Relaxed structures from a DFT study of interstitial C near the interface of SiO2 on 4H-SiC(1-100)

They can include metastable forms and reference structures, such as a clean host or a free molecule. Learned potentials proposed many of the starting structures, and made any amorphous part.

A periodic cell (C81H4O69Si112, charge +2), relaxed in r2SCAN:
266
Lattice="12.3112 0 0 0 10.0772 0 -0.1149 0.7693 25.09" pbc="T T T"
C 4.627 7.193 0.145
Si 7.624 5.147 0.159
Si 4.534 5.277 0.157
C 7.799 7.057 0.162
C 1.496 7.185 0.231
H 3.046 10.035 0.165
Si 10.749 5.122 0.327
Si 1.489 5.294 0.299
C 10.745 7.019 0.337
C 6.083 4.58 1.046
Si 6.101 2.694 1.129
Si 12.302 2.654 1.147
Si 3.034 2.788 1.11
C 9.158 4.541 1.121
Si 3.065 7.771 1.128
Si 6.163 7.787 1.069
Si 9.188 2.695 1.219
C -0.004 4.544 1.166
C 3.044 4.682 1.179
Si 9.219 7.79 1.217
Si 12.296 7.779 1.185
C 3.054 9.637 1.19
C 12.241 9.648 1.184
C 6.181 9.661 1.151
C 9.204 9.662 1.17
Si 1.507 0.203 2.036
Si 4.599 0.212 2.018
C 1.536 2.096 2.026
C 4.559 2.107 2
Si 7.669 0.2 2.088
Si 10.734 0.198 2.094
C 7.639 2.091 2.065
C 10.751 2.089 2.067
Si 6.115 5.221 2.867
Si 9.184 5.215 2.906
Si 12.286 5.207 2.939
Si 3.05 5.257 2.939
C 3.061 7.145 2.914
C 6.158 7.122 2.852
C 9.213 7.114 2.938
C 12.287 7.108 2.934
Si 1.518 2.714 3.81
Si 4.575 2.717 3.792
Si 7.655 2.713 3.825
Si 10.746 2.711 3.83
C 1.516 4.604 3.836
C 4.592 4.608 3.801
C 7.65 4.602 3.796
C 10.732 4.599 3.812
Si 7.665 7.747 3.819
Si 10.755 7.744 3.842
Si 1.519 7.756 3.823
Si 4.605 7.762 3.786
C 1.506 9.643 3.815
C 4.603 9.648 3.799
C 7.676 9.631 3.842
C 10.742 9.629 3.849
Si 3.052 0.193 4.698
Si 6.127 0.197 4.709
Si 9.208 0.191 4.735
Si 12.286 0.193 4.723
C 3.049 2.088 4.698
C 6.116 2.088 4.691
C 9.204 2.087 4.713
C 12.288 2.089 4.708
Si 1.507 5.233 5.611
Si 4.591 5.235 5.579
Si 7.661 5.233 5.582
Si 10.738 5.232 5.593
C 1.513 7.128 5.604
C 4.602 7.131 5.57
C 7.672 7.125 5.588
C 10.748 7.122 5.608
Si 3.044 2.714 6.47
Si 6.123 2.713 6.46
Si 9.208 2.714 6.486
Si 12.279 2.714 6.482
C 3.055 4.603 6.492
C 6.123 4.6 6.464
C 9.205 4.602 6.48
C 12.27 4.602 6.497
Si -0.028 7.749 6.504
Si 3.061 7.749 6.482
Si 6.134 7.753 6.475
Si 9.21 7.751 6.494
C -0.028 9.637 6.496
C 3.05 9.638 6.477
C 6.134 9.64 6.48
C 9.214 9.638 6.503
C 4.587 2.086 7.335
C 1.501 2.086 7.362
C 7.665 2.087 7.353
C 10.748 2.092 7.39
Si 1.509 10.268 7.377
Si 4.59 10.268 7.358
Si 7.672 10.271 7.375
Si 10.751 10.271 7.397
Si 6.124 5.234 8.233
C 6.146 7.125 8.245
Si 3.055 5.231 8.28
Si 9.208 5.237 8.261
Si 12.263 5.232 8.281
C -0.036 7.124 8.288
C 3.064 7.125 8.269
C 9.212 7.127 8.269
Si 1.488 2.706 9.132
Si 4.588 2.715 9.089
Si 7.664 2.717 9.119
C 7.657 4.602 9.102
Si 4.623 7.74 9.145
C 4.598 9.625 9.125
C 7.682 9.641 9.148
Si 10.745 2.72 9.172
C 1.492 4.594 9.153
C 4.61 4.602 9.169
C 10.725 4.609 9.21
Si 1.516 7.748 9.156
Si 7.677 7.755 9.155
Si 10.732 7.751 9.188
C 1.504 9.636 9.158
C 10.756 9.639 9.177
C 3.049 2.059 9.946
C 6.11 2.077 9.963
C 9.194 2.084 10.023
Si 3.062 10.238 10.013
Si 6.13 10.269 10.003
C -0.028 2.098 10.091
Si -0.025 10.27 10.084
Si 9.219 10.276 10.054
Si 7.65 5.247 10.847
Si 1.488 5.237 10.921
C 1.523 7.129 10.935
C 4.668 7.123 10.935
C 7.684 7.14 10.939
Si 4.653 5.23 10.98
Si 10.723 5.257 11.018
C 10.715 7.149 11
Si 3.046 2.71 11.653
Si 6.082 2.692 11.704
Si 9.214 2.688 11.788
C 3.045 4.594 11.753
C 9.116 4.566 11.79
Si 3.112 7.708 11.776
Si -0.024 7.754 11.821
Si 6.181 7.804 11.843
C 3.08 9.585 11.795
C 6.143 9.681 11.772
C 9.224 9.694 11.843
Si -0.053 2.742 11.893
C -0.044 4.635 11.925
C 6.213 4.558 11.866
Si 9.178 7.816 11.885
C -0.022 9.625 11.887
C 1.565 2.048 12.634
C 4.539 2.096 12.612
C 7.602 2.117 12.648
C 10.723 2.079 12.721
Si 1.567 10.192 12.69
Si 4.601 10.273 12.671
Si 7.658 10.323 12.691
Si 10.761 10.283 12.813
O 8.709 4.938 13.16
O 3.276 6.95 13.238
O -0.05 7.086 13.319
Si 7.157 4.466 13.538
Si 3.009 5.361 13.451
O 6.391 7.487 13.467
O 8.978 7.556 13.513
Si 0.081 5.486 13.625
H 10.672 2.486 13.742
O 7.329 2.838 13.877
C 1.934 2.435 14.025
H 4.624 9.818 14.076
Si 3.915 2.813 14.182
O 1.579 5.194 14.169
O 1.747 9.698 14.216
O 7.614 9.713 14.2
O 4.043 4.446 14.329
Si 7.663 8.082 14.354
O 10.833 9.824 14.376
O 11.392 5.065 14.808
O 6.63 5.094 14.887
O 1.205 2.464 14.981
O 4.352 2.103 15.531
Si 1.777 8.993 15.681
O 2.81 7.735 15.757
O 7.659 7.799 15.941
Si 11.198 9.413 15.914
O 0.25 8.522 15.963
Si 11.354 4.676 16.387
Si 6.136 5.171 16.431
O 11.004 3.102 16.5
O 5.102 6.418 16.481
O 9.962 8.67 16.604
O 2.31 10.118 16.732
O 11.53 0.617 16.816
Si 3.999 7.522 16.86
Si 4.242 2.838 16.988
O 2.959 3.809 17.088
O 5.504 3.818 17.057
O 0.487 4.917 17.114
O 10.172 5.487 17.113
O 4.632 9.021 17.126
O 7.482 5.267 17.256
Si 8.515 8.348 17.252
Si 11.686 2.033 17.506
Si 3.591 10.143 17.745
O 0.912 2.422 17.825
Si 1.543 3.913 17.851
O 4.194 1.556 17.974
Si 8.842 5.543 18.034
O 7.776 9.64 17.951
O 3.253 7.088 18.236
O 8.688 7.151 18.366
O 10.976 2.117 18.949
O 8.927 4.375 19.173
O 3.148 9.581 19.199
O 1.836 4.373 19.372
Si 8.025 10.208 19.485
Si 3.321 8.005 19.573
O 9.596 9.781 19.606
O 7.904 1.787 19.772
O 4.807 7.788 20.164
Si 8.577 3.24 20.315
O 11.694 8.149 20.344
Si 11.276 2.157 20.54
O 2.086 7.591 20.505
O 7.023 9.319 20.464
Si 10.682 9.376 20.723
Si 1.21 4.339 20.859
O 0.208 3.077 20.989
O 9.906 2.786 21.133
O 0.379 5.726 21.078
Si 0.602 7.331 21.076
Si 6.118 8.075 21.053
O 11.541 10.714 21.055
O 6.942 6.68 21.223
O 7.77 4.163 21.426
O 2.44 4.136 21.934
O 9.682 8.977 21.933
Si 7.788 5.629 22.132
O 9.236 6.407 22.345
O 5.532 8.345 22.538
O 0.588 7.898 22.588
Si 9.37 7.876 23.021
O 2.946 8.943 23.104
Si 2.748 4.503 23.471
Si 1.413 8.793 23.626
Si 4.487 8.93 23.594
O 4.098 5.418 23.744
O 7.302 5.464 23.691
O 0.786 10.31 23.684
O 4.96 10.5 23.736
O 7.65 0.895 23.85
O 10.503 0.869 23.882
O 1.465 5.422 23.897
O 8.019 8.253 23.915
H 10.698 5.482 24.005
O 10.609 8.145 24.061
Si 11.994 1.046 24.547
Si 6.173 1.123 24.537
Si 9.076 1.213 24.578
O 2.864 3.263 24.56
O 5.967 2.731 24.741
O -0.088 2.664 24.758
O 9.083 2.831 24.807

A periodic cell (C81H4O69Si112, charge -2), relaxed in r2SCAN:
266
Lattice="12.3112 0 0 0 10.0772 0 -0.1149 0.7693 25.09" pbc="T T T"
C 4.606 7.188 0.147
Si 7.622 5.162 0.176
Si 4.528 5.273 0.166
C 7.761 7.067 0.2
C 1.491 7.181 0.232
H 3.037 10.024 0.166
Si 10.749 5.139 0.344
Si 1.478 5.29 0.31
C 10.742 7.031 0.367
C 6.075 4.571 1.041
Si 6.096 2.687 1.131
Si 3.027 2.778 1.113
C 9.151 4.535 1.117
Si 3.057 7.758 1.128
Si 6.163 7.767 1.053
Si 12.295 2.646 1.151
Si 9.184 2.691 1.218
C 12.3 4.532 1.167
C 3.034 4.672 1.176
Si 9.213 7.752 1.196
Si 12.281 7.756 1.181
C 3.044 9.626 1.189
C 9.192 9.648 1.171
C 12.234 9.634 1.184
C 6.168 9.65 1.152
Si 1.5 0.189 2.037
Si 4.593 0.198 2.019
C 1.529 2.082 2.016
C 4.551 2.097 1.992
Si 7.664 0.184 2.087
Si 10.723 0.18 2.092
C 7.632 2.08 2.056
C 10.743 2.076 2.059
C 6.147 7.11 2.845
Si 3.044 5.244 2.945
Si 6.109 5.21 2.872
Si 9.178 5.205 2.913
Si 12.281 5.195 2.946
C 3.053 7.132 2.909
C 9.206 7.101 2.941
C 12.284 7.096 2.934
Si 1.514 2.7 3.808
Si 4.57 2.702 3.794
Si 7.649 2.698 3.824
Si 10.741 2.695 3.828
C 1.509 4.59 3.831
C 4.584 4.594 3.796
C 7.642 4.586 3.792
C 10.725 4.583 3.807
Si 1.512 7.74 3.822
Si 4.601 7.745 3.783
Si 7.662 7.728 3.812
Si 10.746 7.724 3.836
C 1.5 9.628 3.809
C 4.594 9.634 3.794
C 7.666 9.616 3.837
C 10.735 9.614 3.842
Si 3.046 0.177 4.697
Si 6.122 0.179 4.709
Si 9.201 0.173 4.733
Si 12.28 0.176 4.719
C 3.042 2.073 4.685
C 6.109 2.073 4.679
C 9.198 2.071 4.697
C 12.284 2.074 4.691
Si 1.5 5.217 5.617
Si 4.585 5.218 5.585
Si 7.654 5.215 5.589
Si 10.731 5.215 5.6
C 1.507 7.112 5.595
C 4.594 7.115 5.561
C 7.662 7.108 5.58
C 10.741 7.106 5.599
Si 3.039 2.695 6.469
Si 6.118 2.693 6.462
Si 9.206 2.693 6.483
Si 12.277 2.695 6.476
C 3.045 4.587 6.482
C 6.115 4.582 6.46
C 9.198 4.584 6.475
C 12.262 4.586 6.492
Si 3.053 7.734 6.481
Si 6.128 7.736 6.477
Si 9.202 7.732 6.493
Si 12.275 7.731 6.502
C 3.043 9.622 6.465
C 6.127 9.623 6.471
C 9.208 9.62 6.492
C 12.279 9.619 6.483
C 1.496 2.07 7.345
C 4.577 2.07 7.317
C 7.662 2.069 7.33
C 10.753 2.074 7.357
Si 1.504 10.253 7.374
Si 4.584 10.254 7.358
Si 7.668 10.254 7.377
Si 10.748 10.253 7.394
Si 6.116 5.21 8.247
C 6.134 7.105 8.235
Si 3.045 5.212 8.283
Si 9.195 5.212 8.276
Si 12.249 5.213 8.296
C 3.052 7.108 8.255
C 9.202 7.106 8.257
C 12.266 7.105 8.274
Si 1.489 2.684 9.135
Si 4.585 2.694 9.094
Si 7.668 2.687 9.119
C 1.481 4.576 9.144
C 7.65 4.581 9.104
Si 1.504 7.733 9.149
Si 4.611 7.726 9.145
C 1.5 9.619 9.143
C 4.59 9.611 9.112
C 7.676 9.617 9.136
Si 10.75 2.695 9.159
C 4.591 4.584 9.152
C 10.711 4.588 9.216
Si 7.665 7.734 9.156
Si 10.722 7.726 9.185
C 10.754 9.613 9.16
C 3.042 2.055 9.933
C 6.11 2.066 9.922
C 9.224 2.058 9.959
Si 3.056 10.236 10.012
Si 6.129 10.266 10.003
C -0.028 2.082 10.068
Si -0.03 10.257 10.077
Si 9.215 10.259 10.051
Si 1.476 5.214 10.927
Si 7.618 5.208 10.885
C 1.503 7.11 10.915
C 4.641 7.098 10.916
C 7.665 7.113 10.924
Si 4.631 5.197 10.981
C 10.702 7.108 10.981
Si 10.676 5.209 11.065
Si 6.15 2.627 11.726
Si 3.042 2.68 11.688
C 6.127 9.644 11.748
Si 9.161 2.612 11.772
C 6.168 4.539 11.838
C 9.062 4.495 11.833
C 3.022 4.579 11.757
Si -0.043 7.741 11.799
Si 3.091 7.705 11.761
Si 6.153 7.793 11.819
C 3.065 9.572 11.781
C 9.236 9.635 11.826
Si -0.022 2.7 11.905
C 12.255 4.609 11.924
Si 9.166 7.78 11.862
C -0.021 9.603 11.871
C 7.655 2.015 12.479
C 4.552 2.061 12.515
C 1.574 2.034 12.633
Si 4.601 10.28 12.638
Si 7.658 10.345 12.643
C 10.725 2.046 12.668
Si 1.563 10.239 12.673
Si 10.751 10.262 12.772
O 8.578 4.689 13.224
O 3.222 6.957 13.217
O 12.22 7.074 13.298
O 6.341 7.486 13.441
Si 2.996 5.351 13.46
O 8.948 7.45 13.479
Si 6.947 4.348 13.612
Si 0.076 5.475 13.603
H 10.644 2.448 13.688
C 2.124 2.564 14.024
H 4.615 9.812 14.041
O 7.638 9.651 14.143
Si 4.385 2.933 14.154
O 1.557 5.246 14.188
O 1.719 9.704 14.201
O 6.078 3.161 14.325
Si 7.642 8.03 14.307
O 4.104 4.606 14.351
O 10.829 9.804 14.355
O 11.368 5.071 14.79
O 6.857 5.371 14.902
O 1.38 2.543 14.983
O 4.188 2.087 15.543
O 2.822 7.79 15.74
Si 1.77 9.03 15.656
O 7.674 7.824 15.927
Si 11.205 9.424 15.882
O 0.252 8.53 15.971
Si 11.312 4.685 16.354
Si 6.143 5.235 16.352
O 10.978 3.11 16.502
O 5.126 6.507 16.477
O 9.98 8.699 16.624
O 11.537 0.63 16.796
Si 4.014 7.592 16.829
O 2.266 10.129 16.759
Si 4.183 2.899 16.92
O 5.45 3.888 16.949
O 2.951 3.927 17.14
O 0.417 4.95 17.137
O 10.099 5.479 17.06
O 4.624 9.1 17.128
Si 8.519 8.367 17.219
O 7.378 5.289 17.377
Si 11.698 2.045 17.476
Si 3.57 10.223 17.727
O 0.909 2.458 17.82
Si 1.515 3.96 17.829
O 4.133 1.648 17.985
Si 8.797 5.565 18.016
O 7.782 9.656 17.951
O 3.256 7.154 18.209
O 8.699 7.178 18.353
O 10.993 2.111 18.936
O 8.946 4.399 19.172
O 3.161 9.643 19.203
O 1.782 4.409 19.371
Si 3.319 8.062 19.543
Si 8.016 10.225 19.477
O 9.586 9.813 19.627
O 7.891 1.81 19.768
O 4.795 7.818 20.16
Si 8.572 3.269 20.302
O 11.684 8.173 20.347
Si 11.27 2.166 20.525
O 2.074 7.626 20.463
O 7.01 9.341 20.465
Si 10.666 9.392 20.742
Si 1.187 4.362 20.858
O 0.187 3.097 21.002
O 11.535 0.652 21.064
O 9.898 2.794 21.115
O 0.369 5.755 21.088
Si 0.604 7.359 21.064
Si 6.105 8.092 21.053
O 6.928 6.695 21.224
O 7.774 4.191 21.422
O 2.422 4.151 21.932
O 9.669 8.988 21.944
Si 7.791 5.659 22.141
O 9.235 6.433 22.337
O 5.506 8.351 22.533
O 0.611 7.915 22.571
Si 9.372 7.896 23.061
O 2.937 8.961 23.109
Si 2.733 4.51 23.477
Si 1.407 8.794 23.643
Si 4.476 8.926 23.61
O 4.087 5.419 23.742
O 7.303 5.479 23.695
O 0.777 10.311 23.685
O 4.956 10.497 23.736
O 7.642 0.894 23.851
O 10.493 0.865 23.885
O 1.451 5.424 23.898
O 7.998 8.245 23.9
H 10.692 5.495 24.023
O 10.65 8.123 24.039
Si 11.981 1.036 24.561
Si 6.168 1.113 24.552
Si 9.067 1.199 24.595
O 2.854 3.261 24.551
O 5.958 2.724 24.736
O -0.097 2.655 24.756
O 9.076 2.822 24.803

A periodic cell (C81H4O69Si112, charge -3, net moment 1 μB), relaxed in r2SCAN:
266
Lattice="12.3112 0 0 0 10.0772 0 -0.1149 0.7693 25.09" pbc="T T T"
Si 4.493 5.282 0.205
Si 7.566 5.262 0.177
C 1.424 7.179 0.221
C 4.543 7.178 0.224
H 2.999 10.01 0.184
Si 10.671 5.151 0.307
Si 1.425 5.29 0.301
C 10.601 7.042 0.287
C 7.598 7.037 0.4
Si 6.05 2.69 1.133
Si 2.979 2.78 1.119
C 9.104 4.541 1.118
C 6.022 4.561 1.053
Si 6.126 7.725 1.126
Si 2.997 7.751 1.138
Si 12.175 7.752 1.113
Si 9.129 2.704 1.212
Si 12.234 2.656 1.15
C 12.237 4.545 1.156
C 2.974 4.67 1.189
Si 9.062 7.716 1.152
C 2.989 9.621 1.212
C 6.111 9.635 1.206
C 9.14 9.638 1.198
C 12.174 9.634 1.186
Si 1.44 0.186 2.034
Si 4.545 0.19 2.035
C 1.472 2.083 2.021
C 4.497 2.092 2.008
Si 7.616 0.18 2.098
Si 10.662 0.174 2.094
C 7.584 2.081 2.071
C 10.692 2.075 2.07
Si 2.991 5.244 2.95
Si 6.059 5.223 2.871
Si 9.127 5.223 2.893
Si 12.221 5.199 2.93
C 2.986 7.131 2.935
C 6.046 7.115 2.948
C 12.213 7.099 2.905
C 9.16 7.112 2.966
Si 1.462 2.701 3.806
Si 4.519 2.703 3.795
Si 7.601 2.704 3.822
Si 10.693 2.699 3.825
C 1.453 4.59 3.839
C 4.531 4.59 3.814
C 7.596 4.589 3.802
C 10.677 4.585 3.816
Si 1.443 7.737 3.806
Si 4.532 7.742 3.822
Si 7.607 7.719 3.821
Si 10.686 7.723 3.829
C 1.445 9.627 3.82
C 4.535 9.634 3.826
C 7.619 9.616 3.862
C 10.69 9.615 3.86
Si 2.993 0.176 4.702
Si 6.074 0.176 4.714
Si 9.155 0.171 4.734
Si 12.231 0.175 4.72
C 2.989 2.073 4.701
C 6.059 2.073 4.695
C 9.153 2.07 4.71
C 12.239 2.073 4.706
Si 1.457 5.215 5.613
Si 4.541 5.216 5.588
Si 7.616 5.216 5.583
Si 10.694 5.214 5.592
C 1.458 7.11 5.604
C 4.536 7.112 5.608
C 7.623 7.107 5.61
C 10.709 7.105 5.616
Si 2.998 2.693 6.472
Si 6.076 2.691 6.463
Si 9.168 2.691 6.476
Si 12.243 2.692 6.477
C 3.004 4.584 6.5
C 6.077 4.58 6.473
C 9.164 4.581 6.485
C 12.227 4.582 6.504
Si 3.005 7.729 6.493
Si 6.087 7.731 6.486
Si 9.168 7.727 6.496
Si 12.238 7.727 6.505
C 2.999 9.618 6.487
C 6.086 9.62 6.492
C 9.174 9.616 6.509
C 12.244 9.616 6.501
C 4.533 2.067 7.341
C 7.625 2.065 7.338
C 1.464 2.065 7.372
C 10.719 2.068 7.364
Si 1.468 10.248 7.384
Si 4.544 10.247 7.364
Si 7.633 10.248 7.377
Si 10.715 10.247 7.396
Si 6.091 5.206 8.246
Si 3.019 5.208 8.287
Si 9.173 5.208 8.269
Si 12.228 5.207 8.29
C 3.021 7.103 8.281
C 6.106 7.101 8.259
C 9.18 7.102 8.276
C 12.245 7.099 8.294
Si 1.47 2.677 9.148
Si 4.551 2.689 9.106
Si 7.644 2.68 9.109
Si 10.722 2.688 9.143
C 7.628 4.575 9.112
C 4.561 9.606 9.132
C 1.459 4.568 9.16
C 4.571 4.58 9.174
C 10.695 4.581 9.218
Si 1.482 7.724 9.165
Si 4.584 7.72 9.156
Si 7.643 7.73 9.161
Si 10.703 7.717 9.193
C 1.478 9.612 9.168
C 7.651 9.613 9.151
C 10.733 9.604 9.176
C 6.081 2.062 9.928
C 3.017 2.045 9.998
C 9.203 2.049 9.954
Si 3.034 10.224 10.031
Si 6.106 10.258 10.007
C 12.257 2.067 10.068
Si 12.26 10.238 10.087
Si 9.195 10.25 10.053
Si 1.467 5.205 10.928
Si 7.622 5.208 10.876
C 1.497 7.101 10.94
C 4.628 7.093 10.943
C 7.654 7.109 10.938
Si 4.63 5.194 10.99
Si 10.679 5.204 11.048
C 10.695 7.098 11.002
Si 6.166 2.63 11.702
Si 3.044 2.688 11.746
Si 9.151 2.602 11.75
C 9.082 4.488 11.807
C 3.014 4.569 11.765
Si -0.051 7.717 11.82
Si 3.083 7.685 11.794
Si 6.147 7.792 11.833
C 3.061 9.568 11.815
C 6.112 9.644 11.759
C 9.23 9.625 11.835
Si 12.23 2.695 11.857
C 6.186 4.538 11.87
C 12.25 4.594 11.932
Si 9.156 7.772 11.875
C -0.031 9.58 11.9
C 7.651 1.998 12.452
C 1.521 2.008 12.649
C 4.57 2.08 12.583
Si 7.655 10.333 12.638
C 10.707 2.035 12.666
Si 1.55 10.172 12.713
Si 4.606 10.269 12.672
Si 10.739 10.249 12.791
O 8.656 4.701 13.213
O 3.209 6.922 13.257
O -0.057 7.044 13.322
Si 3.003 5.308 13.458
O 6.337 7.5 13.457
O 8.938 7.455 13.494
Si 7.056 4.426 13.614
Si 0.083 5.445 13.625
H 10.626 2.45 13.679
C 1.573 2.464 14.041
O 7.63 9.664 14.147
H 4.628 9.81 14.076
Si 4.757 2.953 14.17
O 1.574 5.155 14.203
O 1.779 9.695 14.249
O 4.146 4.501 14.263
Si 7.64 8.043 14.333
O 6.342 3.16 14.407
O 10.849 9.82 14.376
O 11.377 5.057 14.811
O 0.809 2.321 14.941
O 6.903 5.425 14.9
O 4.12 2.159 15.415
Si 1.814 9.041 15.735
O 2.835 7.781 15.875
O 7.685 7.843 15.945
Si 11.22 9.419 15.907
O 0.288 8.565 15.994
Si 11.268 4.679 16.383
Si 6.179 5.302 16.36
O 5.179 6.576 16.395
O 10.933 3.104 16.502
O 10.04 8.578 16.573
Si 4.128 2.964 16.83
O 5.389 3.958 16.832
O 2.304 10.157 16.816
O 11.463 0.62 16.854
Si 4.118 7.663 16.891
O 2.856 3.946 16.953
O 4.697 9.203 17.029
O 10.046 5.473 17.05
O 0.364 4.947 17.18
Si 8.578 8.363 17.23
O 7.372 5.261 17.419
Si 11.67 2.056 17.489
O 0.909 2.446 17.746
Si 3.652 10.265 17.746
Si 1.5 3.953 17.805
O 4.14 1.735 17.89
O 7.98 9.712 17.921
Si 8.792 5.564 18.08
O 3.597 7.236 18.357
O 8.708 7.18 18.365
O 11.035 2.224 18.956
O 8.985 4.436 19.238
O 3.401 9.706 19.238
O 1.925 4.343 19.311
Si 8.249 10.237 19.477
O 9.85 9.845 19.562
O 8.089 1.821 19.705
Si 3.768 8.163 19.706
O 0.003 8.441 19.98
O 5.241 8.057 20.251
Si 8.653 3.252 20.351
O 7.263 9.421 20.435
Si 11.365 2.249 20.544
Si 11.079 9.399 20.522
O 2.531 7.679 20.641
Si 1.311 4.451 20.804
O 0.614 5.914 20.887
Si 0.959 7.507 20.945
O 11.738 0.741 21.009
O 0.24 3.254 20.97
O 9.996 2.823 21.169
O 6.921 6.493 21.202
Si 6.588 8.137 21.379
O 7.769 4.033 21.475
O 10.414 8.496 21.625
O 2.489 4.201 21.919
Si 7.803 5.533 22.165
O 9.31 6.193 22.265
O 0.685 7.972 22.47
O 7.933 8.372 22.495
Si 9.404 7.797 22.649
O 5.489 8.232 22.635
O 2.941 9.004 23.19
Si 2.73 4.53 23.487
Si 1.401 8.81 23.636
O 7.324 5.421 23.728
Si 4.492 8.879 23.663
O 0.729 10.313 23.697
O 4.065 5.436 23.777
O 4.943 10.465 23.763
O 7.606 0.849 23.89
O 10.445 0.853 23.878
O 1.419 5.417 23.889
H 10.66 5.458 24.006
O 10.296 8.162 23.987
Si 11.926 1.036 24.56
Si 6.138 1.071 24.592
Si 9.024 1.17 24.618
O 2.819 3.27 24.555
O 5.92 2.688 24.764
O 12.162 2.656 24.76
O 9.038 2.798 24.818
